Relaxed structures: Mg2ZnWO6

In Mg2ZnWO6, one Mg atom in 8 (site 2 of 2) was replaced by Ag or Sb. All runs used one cell of 40 atoms, in which the atoms and the lattice relaxed.

Mg2ZnWO6 (R3), relaxed in r2SCAN:
{"group": "R3", "cell": {"a": 5.162, "c": 13.829}, "sites": [["Mg", "3a", 0, 0, 0.0019], ["Mg", "3a", 0, 0, 0.7065], ["O", "9b", 0.0114, 0.6419, 0.9422], ["O", "9b", 0.0519, 0.369, 0.7774], ["W", "3a", 0, 0, 0.2095], ["Zn", "3a", 0, 0, 0.4618]]}

Mg2ZnWO6 (R3), relaxed in PBEsol:
{"group": "R3", "cell": {"a": 5.167, "c": 13.818}, "sites": [["Mg", "3a", 0, 0, 0.2937], ["Mg", "3a", 0, 0, 0.9984], ["O", "9b", 0.0157, 0.2974, 0.889], ["O", "9b", 0.0369, 0.692, 0.3904], ["W", "3a", 0, 0, 0.7902], ["Zn", "3a", 0, 0, 0.5412]]}

Mg2ZnWO6 (R3), relaxed in r2SCAN+D3(BJ)-ATM:
{"group": "R3", "cell": {"a": 5.149, "c": 13.789}, "sites": [["Mg", "3a", 0, 0, 0.0017], ["Mg", "3a", 0, 0, 0.7062], ["O", "9b", 0.0103, 0.6414, 0.9422], ["O", "9b", 0.0518, 0.3685, 0.7773], ["W", "3a", 0, 0, 0.2094], ["Zn", "3a", 0, 0, 0.4627]]}

Mg2ZnWO6 (R3), relaxed in HSE06:
{"group": "R3", "cell": {"a": 5.164, "c": 13.837}, "sites": [["Mg", "3a", 0, 0, 0.002], ["Mg", "3a", 0, 0, 0.7075], ["O", "9b", 0.0135, 0.6426, 0.9417], ["O", "9b", 0.0532, 0.3703, 0.7774], ["W", "3a", 0, 0, 0.2095], ["Zn", "3a", 0, 0, 0.462]]}

Ag substituting for Mg (site 2 of 2) in Mg2ZnWO6 (R3), 1 in 8, spin-polarized, relaxed in r2SCAN:
{"group": "R3", "cell": {"a": 10.399, "c": 13.947}, "sites": [["Ag", "3a", 0, 0, 0.7045], ["Mg", "3a", 0, 0, 0.0021], ["Mg", "9b", 0.0035, 0.5016, 0.003], ["Mg", "9b", 0.167, 0.8327, 0.041], ["O", "9b", 0.0057, 0.3596, 0.1081], ["O", "9b", 0.0104, 0.8615, 0.1111], ["O", "9b", 0.0112, 0.1781, 0.6037], ["O", "9b", 0.0181, 0.8271, 0.4449], ["O", "9b", 0.0192, 0.6777, 0.6127], ["O", "9b", 0.1564, 0.4838, 0.6077], ["O", "9b", 0.1612, 0.015, 0.275], ["O", "9b", 0.1614, 0.6892, 0.447], ["W", "3a", 0, 0, 0.2098], ["W", "9b", 0.1665, 0.8317, 0.5435], ["Zn", "3a", 0, 0, 0.4633], ["Zn", "9b", 0.1665, 0.3396, 0.7936]]}

Ag substituting for Mg (site 2 of 2) in Mg2ZnWO6 (R3), 1 in 8, spin-polarized, relaxed in PBEsol:
{"group": "R3", "cell": {"a": 10.401, "c": 13.927}, "sites": [["Ag", "3a", 0, 0, 0.7038], ["Mg", "3a", 0, 0, 0.0019], ["Mg", "9b", 0.0032, 0.5016, 0.0027], ["Mg", "9b", 0.1669, 0.8327, 0.0406], ["O", "9b", 0.0057, 0.3595, 0.1087], ["O", "9b", 0.0101, 0.8612, 0.1115], ["O", "9b", 0.0118, 0.1778, 0.6046], ["O", "9b", 0.0183, 0.8271, 0.4452], ["O", "9b", 0.0197, 0.6776, 0.6133], ["O", "9b", 0.1558, 0.4834, 0.6086], ["O", "9b", 0.1611, 0.015, 0.2758], ["O", "9b", 0.1623, 0.6891, 0.4472], ["W", "3a", 0, 0, 0.2102], ["W", "9b", 0.1668, 0.8318, 0.5436], ["Zn", "3a", 0, 0, 0.4609], ["Zn", "9b", 0.1666, 0.3394, 0.7904]]}

Ag substituting for Mg (site 2 of 2) in Mg2ZnWO6 (R3), 1 in 8, spin-polarized, relaxed in r2SCAN+D3(BJ)-ATM:
{"group": "R3", "cell": {"a": 10.373, "c": 13.905}, "sites": [["Ag", "3a", 0, 0, 0.7045], ["Mg", "3a", 0, 0, 0.0019], ["Mg", "9b", 0.0037, 0.5017, 0.0028], ["Mg", "9b", 0.167, 0.8328, 0.0407], ["O", "9b", 0.0059, 0.3596, 0.108], ["O", "9b", 0.0107, 0.8615, 0.1111], ["O", "9b", 0.0108, 0.1775, 0.6035], ["O", "9b", 0.0178, 0.8268, 0.4448], ["O", "9b", 0.019, 0.6771, 0.6127], ["O", "9b", 0.1561, 0.4841, 0.6076], ["O", "9b", 0.1615, 0.6891, 0.4469], ["O", "9b", 0.1618, 0.0154, 0.2749], ["W", "3a", 0, 0, 0.2097], ["W", "9b", 0.1664, 0.8317, 0.5434], ["Zn", "3a", 0, 0, 0.4642], ["Zn", "9b", 0.1664, 0.3397, 0.7947]]}

Ag substituting for Mg (site 2 of 2) in Mg2ZnWO6 (R3), 1 in 8, spin-polarized, relaxed in HSE06:
{"group": "R3", "cell": {"a": 10.406, "c": 13.959}, "sites": [["Ag", "3a", 0, 0, 0.7047], ["Mg", "3a", 0, 0, 0.0023], ["Mg", "9b", 0.0034, 0.5015, 0.0031], ["Mg", "9b", 0.167, 0.8326, 0.0425], ["O", "9b", 0.0057, 0.3601, 0.1083], ["O", "9b", 0.0104, 0.8621, 0.1111], ["O", "9b", 0.0122, 0.1795, 0.6034], ["O", "9b", 0.0188, 0.8271, 0.4448], ["O", "9b", 0.0199, 0.679, 0.612], ["O", "9b", 0.157, 0.4831, 0.6073], ["O", "9b", 0.1601, 0.0147, 0.2745], ["O", "9b", 0.162, 0.6901, 0.447], ["W", "3a", 0, 0, 0.2098], ["W", "9b", 0.1667, 0.8318, 0.5434], ["Zn", "3a", 0, 0, 0.4627], ["Zn", "9b", 0.1666, 0.3395, 0.7939]]}

Sb substituting for Mg (site 2 of 2) in Mg2ZnWO6 (R3), 1 in 8, relaxed in r2SCAN (doubtful):
{"group": "R3", "cell": {"a": 10.431, "c": 14.008}, "sites": [["Mg", "3a", 0, 0, 0.0007], ["Mg", "9b", 0.0009, 0.5, 0.7073], ["Mg", "9b", 0.0125, 0.5068, 0.0008], ["O", "9b", 0.0027, 0.3595, 0.1063], ["O", "9b", 0.0046, 0.1817, 0.602], ["O", "9b", 0.0114, 0.8617, 0.1108], ["O", "9b", 0.0193, 0.8267, 0.444], ["O", "9b", 0.0199, 0.6795, 0.6105], ["O", "9b", 0.157, 0.4867, 0.6056], ["O", "9b", 0.1645, 0.6839, 0.4467], ["O", "9b", 0.1653, 0.0215, 0.2739], ["Sb", "3a", 0, 0, 0.7136], ["W", "3a", 0, 0, 0.2063], ["W", "9b", 0.0008, 0.498, 0.2098], ["Zn", "3a", 0, 0, 0.4567], ["Zn", "9b", 0.1675, 0.3437, 0.8076]]}

Sb substituting for Mg (site 2 of 2) in Mg2ZnWO6 (R3), 1 in 8, relaxed in PBEsol:
{"group": "R3", "cell": {"a": 10.449, "c": 13.933}, "sites": [["Mg", "3a", 0, 0, 0.9998], ["Mg", "9b", 0.0005, 0.5004, 0.7066], ["Mg", "9b", 0.012, 0.5059, 0.0007], ["O", "9b", 0.005, 0.3605, 0.1075], ["O", "9b", 0.0068, 0.1779, 0.6048], ["O", "9b", 0.0112, 0.8619, 0.1107], ["O", "9b", 0.0187, 0.8275, 0.4447], ["O", "9b", 0.0194, 0.6785, 0.6122], ["O", "9b", 0.1567, 0.4848, 0.6062], ["O", "9b", 0.1607, 0.6853, 0.4464], ["O", "9b", 0.1647, 0.0211, 0.2743], ["Sb", "3a", 0, 0, 0.7116], ["W", "3a", 0, 0, 0.2069], ["W", "9b", 0.0014, 0.5003, 0.2101], ["Zn", "3a", 0, 0, 0.4561], ["Zn", "9b", 0.1666, 0.3439, 0.802]]}

Sb substituting for Mg (site 2 of 2) in Mg2ZnWO6 (R3), 1 in 8, relaxed in r2SCAN+D3(BJ)-ATM:
{"group": "R3", "cell": {"a": 10.404, "c": 13.961}, "sites": [["Mg", "3a", 0, 0, 0.0005], ["Mg", "9b", 0.001, 0.4999, 0.7071], ["Mg", "9b", 0.0126, 0.5071, 0.0006], ["O", "9b", 0.0029, 0.3595, 0.1063], ["O", "9b", 0.0042, 0.1807, 0.602], ["O", "9b", 0.0115, 0.8616, 0.1107], ["O", "9b", 0.0188, 0.8264, 0.4439], ["O", "9b", 0.0196, 0.6785, 0.6104], ["O", "9b", 0.1567, 0.4869, 0.6055], ["O", "9b", 0.164, 0.684, 0.4464], ["O", "9b", 0.166, 0.0218, 0.2739], ["Sb", "3a", 0, 0, 0.7132], ["W", "3a", 0, 0, 0.206], ["W", "9b", 0.001, 0.4982, 0.2097], ["Zn", "3a", 0, 0, 0.4565], ["Zn", "9b", 0.1674, 0.3436, 0.8094]]}
